Relaxed structures: P42/mnm GeO2(110) on Fm-3m ZrO2(110)

3 cells of GeO2(110) on 3 of ZrO2(110), with [1-10] along [1-1-2]; the film is strained by +2.0% and +0.0% in the plane and −0.5% along its normal. The learned potential PET-MAD placed the film on the substrate, for up to three pairs of terminations. DFT then relaxed up to 6 Å on each side of the interface, with the rest of the substrate held and the rest of the film rigid, and the same atoms of each slab alone.

The interface (36 Ge, 138 O and 33 Zr atoms), relaxed in r2SCAN+rVV10:
207
Lattice="3.5926 5.0807 0 -7.1852 5.0807 0 0 0 51.2" pbc="T T F"
O -5.389 3.863 6.7
O -1.797 3.863 6.7
O 1.796 3.863 6.7
O -5.389 6.308 6.7
O -1.796 6.308 6.7
O 1.797 6.308 6.7
Zr -3.592 5.079 6.964
Zr 0.001 5.079 6.964
Zr -3.592 10.16 6.964
Zr -1.795 2.539 8.354
Zr -5.387 7.62 8.354
Zr -1.795 7.62 8.354
O 0.001 1.272 8.537
O -3.591 3.796 8.536
O 0.002 3.796 8.536
O -3.592 6.353 8.537
O 0.001 6.353 8.537
O -3.591 8.877 8.536
O -1.796 1.271 10.33
O -5.389 3.819 10.331
O -1.796 3.819 10.331
O 1.797 3.819 10.331
O -5.388 6.352 10.33
O -1.796 6.352 10.33
Zr 0 0 10.404
Zr -3.593 5.081 10.404
Zr 0 5.081 10.404
O 0 1.27 12.119
Zr -1.796 2.54 12.119
Zr 1.796 2.54 12.119
O -3.593 3.81 12.119
O 0 3.81 12.119
O -3.593 6.351 12.119
O 0 6.351 12.119
Zr -1.796 7.621 12.119
O -3.593 8.891 12.119
Zr 0 0 13.915
O -1.796 1.27 13.915
O -5.389 3.811 13.915
O -1.796 3.811 13.915
O 1.796 3.81 13.915
Zr -3.593 5.081 13.915
Zr 0 5.081 13.915
O -5.389 6.351 13.915
O -1.796 6.351 13.915
O 0 1.27 15.712
Zr -1.796 2.54 15.712
Zr 1.796 2.54 15.712
O -3.593 3.81 15.712
O 0 3.81 15.712
O -3.593 6.351 15.712
O 0 6.351 15.712
Zr -1.796 7.621 15.712
O -3.593 8.891 15.712
Zr 0 0 17.508
O -1.796 1.27 17.508
O -5.389 3.811 17.508
O -1.796 3.811 17.508
O 1.796 3.81 17.508
Zr -3.593 5.081 17.508
Zr 0 5.081 17.508
O -5.389 6.351 17.508
O -1.796 6.351 17.508
O 0 1.27 19.304
Zr -1.796 2.54 19.304
Zr 1.796 2.54 19.304
O -3.593 3.81 19.304
O 0 3.81 19.304
O -3.593 6.351 19.304
O 0 6.351 19.304
Zr -1.796 7.621 19.304
O -3.593 8.891 19.304
O -1.809 3.875 21.015
O -5.419 6.405 21.013
O -1.654 1.303 21.123
O -5.293 3.894 21.142
Zr -7.102 5.079 21.112
Zr -0.114 5.065 21.102
Zr -3.57 5.152 21.125
O 1.681 3.866 21.161
O -1.866 6.443 21.154
Zr 1.749 2.602 22.833
O 0.044 6.317 22.799
O -3.621 8.759 22.796
Zr -1.708 2.351 22.865
O -3.299 3.7 23.048
O -0.243 3.825 23.043
O -3.9 6.229 22.989
Zr -1.655 7.796 22.984
O 0.215 1.144 23.051
O -5.373 4.247 24.329
O -1.767 6.378 24.43
O 1.829 6.271 24.539
O 1.726 3.646 24.609
Zr -3.432 5.103 24.701
Zr -0.014 5.291 24.688
Zr -3.786 9.87 24.714
O -1.689 4.26 25.732
O -4.378 6.175 25.975
O 0.019 6.66 26.496
O 2.554 5.126 26.642
O -2.524 8.535 26.62
O -3.682 4.101 27.587
Ge -1.782 4.252 27.61
O 0.177 4.346 27.617
Ge -1.22 7.634 27.638
O -1.227 2.432 27.695
Ge -4.21 6.008 27.749
O -2.292 6.081 27.747
Ge 1.248 5.982 27.753
O -6.114 5.876 27.855
O -4.742 7.838 27.895
Ge -3.57 9.33 27.89
Ge 0.619 2.579 28.008
O 0.025 6.814 28.936
O 2.386 5.147 29.036
O -2.344 8.497 29.027
O -1.774 4.246 29.613
O -4.184 5.944 29.66
O 0.581 2.591 29.773
Ge -2.971 5.105 30.829
Ge 0.009 6.81 30.846
O -1.697 1.875 30.898
Ge -0.621 3.438 30.916
O -4.069 3.558 30.887
O 0.493 4.978 30.894
Ge 2.392 5.119 30.9
O -6.482 5.26 30.894
O -1.881 6.659 30.875
Ge -5.366 6.796 30.928
O -4.283 8.358 30.89
Ge -2.377 8.5 30.883
O 0.606 2.574 32.084
O -1.789 4.267 32.084
O -4.184 5.961 32.084
O 2.401 5.114 32.772
O 0.006 6.807 32.772
O -2.389 8.501 32.772
O -1.288 2.431 33.976
Ge 0.607 2.573 33.976
O -3.683 4.125 33.976
Ge -1.789 4.267 33.976
O 0.105 4.41 33.976
O -6.078 5.818 33.976
Ge -4.184 5.96 33.976
Ge 1.205 5.961 33.976
O -2.29 6.104 33.976
Ge -1.191 7.654 33.976
O -4.685 7.798 33.976
Ge -3.586 9.348 33.976
O 2.402 5.114 35.18
O 0.007 6.808 35.18
O -2.388 8.501 35.18
O 0.605 2.573 35.867
O -1.79 4.267 35.867
O -4.185 5.96 35.867
O -1.692 1.87 37.071
Ge -0.592 3.42 37.071
O -4.087 3.564 37.071
O 0.508 4.971 37.071
Ge -2.987 5.114 37.071
Ge 2.403 5.114 37.071
O -6.482 5.257 37.071
O -1.887 6.665 37.071
Ge -5.382 6.808 37.071
Ge 0.008 6.807 37.071
O -4.282 8.358 37.071
Ge -2.387 8.501 37.071
O 0.606 2.574 38.275
O -1.789 4.267 38.275
O -4.184 5.961 38.275
O 2.401 5.114 38.962
O 0.006 6.807 38.962
O -2.389 8.501 38.962
Ge 1.204 5.959 40.109
Ge -1.192 7.652 40.109
Ge -3.587 9.346 40.109
O -1.3 2.418 40.157
Ge 0.605 2.571 40.214
O -3.695 4.112 40.157
Ge -1.79 4.265 40.214
O 0.115 4.42 40.163
O -6.09 5.805 40.157
Ge -4.185 5.958 40.214
O -2.28 6.113 40.163
O -4.675 7.807 40.163
O 2.402 5.113 41.343
O 0.007 6.807 41.343
O -2.388 8.501 41.343
O 0.601 2.566 42.074
O -1.794 4.26 42.074
O -4.189 5.953 42.074
Ge 2.401 5.111 43.135
Ge 0.006 6.804 43.135
Ge -2.389 8.498 43.135
O -1.725 1.816 43.426
Ge -0.594 3.417 43.442
O -4.12 3.51 43.426
O 0.537 5.017 43.416
Ge -2.989 5.111 43.442
O -6.516 5.204 43.426
O -1.858 6.711 43.416
Ge -5.384 6.805 43.442
O -4.253 8.404 43.416
O 0.605 2.574 44.5
O -1.79 4.267 44.5
O -4.185 5.961 44.5

The strained slab of P42/mnm GeO2(110) alone (36 Ge and 72 O atoms), relaxed in r2SCAN+rVV10:
108
Lattice="3.5926 5.0807 0 -7.1852 5.0807 0 0 0 32" pbc="T T F"
O 2.403 5.119 7.023
O 0.009 6.813 7.022
O -2.387 8.506 7.022
O -1.257 2.483 8.121
O -3.651 4.176 8.122
O 0.076 4.369 8.119
O -6.048 5.871 8.12
Ge 1.206 5.966 8.073
O -2.318 6.062 8.12
Ge -1.189 7.659 8.073
O -4.714 7.755 8.118
Ge -3.585 9.353 8.073
Ge 0.607 2.58 8.391
Ge -1.788 4.273 8.392
Ge -4.183 5.966 8.391
O 2.403 5.119 9.449
O 0.009 6.813 9.448
O -2.387 8.507 9.448
O 0.609 2.58 10.181
O -1.788 4.274 10.181
O -4.183 5.967 10.181
Ge 2.403 5.12 11.304
Ge 0.008 6.813 11.303
Ge -2.387 8.507 11.304
O -1.68 1.886 11.364
Ge -0.59 3.426 11.411
O -4.074 3.579 11.364
O 0.499 4.966 11.362
Ge -2.986 5.12 11.412
O -6.469 5.273 11.365
O -1.897 6.66 11.364
Ge -5.38 6.813 11.412
O -4.291 8.354 11.365
O 0.607 2.579 12.562
O -1.788 4.273 12.562
O -4.183 5.966 12.562
O 2.403 5.119 13.249
O 0.008 6.812 13.249
O -2.388 8.506 13.249
O -1.287 2.436 14.453
Ge 0.608 2.579 14.453
O -3.682 4.13 14.453
Ge -1.787 4.272 14.453
O 0.106 4.416 14.453
O -6.077 5.823 14.453
Ge -4.182 5.966 14.453
Ge 1.206 5.966 14.453
O -2.289 6.109 14.453
Ge -1.189 7.66 14.453
O -4.684 7.803 14.453
Ge -3.584 9.353 14.453
O 2.403 5.119 15.657
O 0.008 6.813 15.657
O -2.387 8.507 15.657
O 0.606 2.579 16.344
O -1.789 4.272 16.344
O -4.184 5.966 16.344
O -1.69 1.875 17.548
Ge -0.591 3.426 17.548
O -4.085 3.569 17.548
O 0.509 4.976 17.548
Ge -2.986 5.119 17.548
Ge 2.404 5.119 17.548
O -6.481 5.262 17.548
O -1.886 6.67 17.548
Ge -5.381 6.813 17.548
Ge 0.009 6.812 17.548
O -4.281 8.364 17.548
Ge -2.386 8.506 17.548
O 0.607 2.579 18.752
O -1.788 4.273 18.752
O -4.183 5.966 18.752
O 2.403 5.119 19.439
O 0.008 6.812 19.439
O -2.388 8.506 19.439
O -1.299 2.423 20.635
O -3.694 4.117 20.635
O 0.116 4.425 20.64
O -6.089 5.81 20.635
Ge 1.205 5.964 20.587
O -2.279 6.118 20.64
Ge -1.19 7.658 20.587
O -4.674 7.812 20.64
Ge -3.585 9.351 20.587
Ge 0.606 2.577 20.691
Ge -1.789 4.27 20.691
Ge -4.184 5.964 20.691
O 2.403 5.119 21.82
O 0.008 6.812 21.82
O -2.387 8.506 21.82
O 0.602 2.571 22.551
O -1.793 4.265 22.551
O -4.188 5.958 22.551
Ge 2.402 5.116 23.612
Ge 0.007 6.81 23.612
Ge -2.388 8.503 23.612
O -1.724 1.822 23.903
Ge -0.593 3.423 23.919
O -4.119 3.515 23.903
O 0.539 5.022 23.893
Ge -2.988 5.116 23.919
O -6.514 5.209 23.903
O -1.857 6.716 23.893
Ge -5.383 6.81 23.919
O -4.252 8.409 23.893
O 0.607 2.579 24.977
O -1.788 4.272 24.977
O -4.184 5.966 24.977
